Relaxed point defects in SiO2 (P3221)

Each is one defect in a periodic cell, named by the atoms that it adds and removes. Nearby atoms may have rearranged, and its site needn't be the most stable one. Unless it was free, the lattice is the bulk crystal's, which may come from another functional.

One interstitial Na atom (NaO48Si24, charge +1), relaxed in r2SCAN:
73
Lattice="-4.9231 -8.527 0 -9.8461 0 0 0 0 -10.8369" pbc="T T T"
Si -3.636 -6.267 -10.82
O -7.033 -5.875 -10.186
O -12.063 -5.847 -10.17
O -4.668 -2.171 -10.194
O -9.564 -1.779 -10.207
Na -4.77 -0.003 -9.977
O -7.166 -2.709 -9.694
O -2.127 -2.651 -9.684
O -4.626 -6.733 -9.632
O -9.564 -6.371 -9.647
Si -6.084 -6.465 -9.005
Si -11.057 -6.268 -8.994
Si -3.573 -2.472 -9.016
Si -8.572 -2.269 -9.03
O -11.417 -7.777 -8.476
O -6.7 -7.849 -8.447
O -9.16 -3.556 -8.274
O -3.987 -3.775 -8.195
O -3.598 -1.121 -8.092
O -8.356 -1.058 -7.991
O -6.016 -5.394 -7.802
O -11.069 -5.266 -7.754
Si -7.627 -8.523 -7.306
Si -12.377 -8.44 -7.317
Si -5.067 -4.297 -7.099
Si -10.057 -4.19 -7.096
O -8.636 -7.423 -6.686
O -13.327 -7.302 -6.689
O -5.957 -3.057 -6.591
O -10.969 -3.076 -6.398
O -1.8 -0.595 -6.12
O -6.534 -0.537 -6.148
O -9.1 -4.917 -6.026
O -4.252 -4.937 -5.864
Si -8.611 -6.347 -5.465
Si -13.498 -6.357 -5.383
Si -6.074 -1.918 -5.448
Si -1.207 -1.873 -5.331
O -7.11 -6.215 -4.893
O -12.071 -6.135 -4.674
O -4.643 -1.676 -4.746
O -9.589 -1.539 -4.739
O -4.673 -7.025 -4.315
O -9.572 -6.846 -4.266
O -7.138 -2.4 -4.338
O -2.182 -2.303 -4.123
Si -6.121 -6.662 -3.703
Si -8.576 -2.183 -3.65
Si -11.003 -6.605 -3.562
Si -3.681 -2.172 -3.547
O -9.165 -3.601 -3.15
O -4.159 -3.6 -2.977
O -11.456 -7.984 -2.853
O -6.717 -7.932 -2.906
O -6.003 -5.463 -2.638
O -10.891 -5.457 -2.428
O -8.428 -1.216 -2.357
O -3.711 -1.094 -2.328
Si -5.113 -4.345 -1.92
Si -9.993 -4.224 -1.915
Si -7.622 -8.521 -1.717
Si -7.471 -0.098 -1.707
O -6.147 -3.292 -1.258
O -10.933 -3.111 -1.224
O -13.294 -7.489 -1.014
O -8.518 -7.392 -0.937
O -8.927 -4.748 -0.805
O -4.211 -4.977 -0.745
O -6.516 -0.78 -0.556
O -1.781 -0.664 -0.566
Si -8.487 -6.05 0.001
Si -6.154 -2.284 -0.024
Si -11.014 -2.051 -0.013
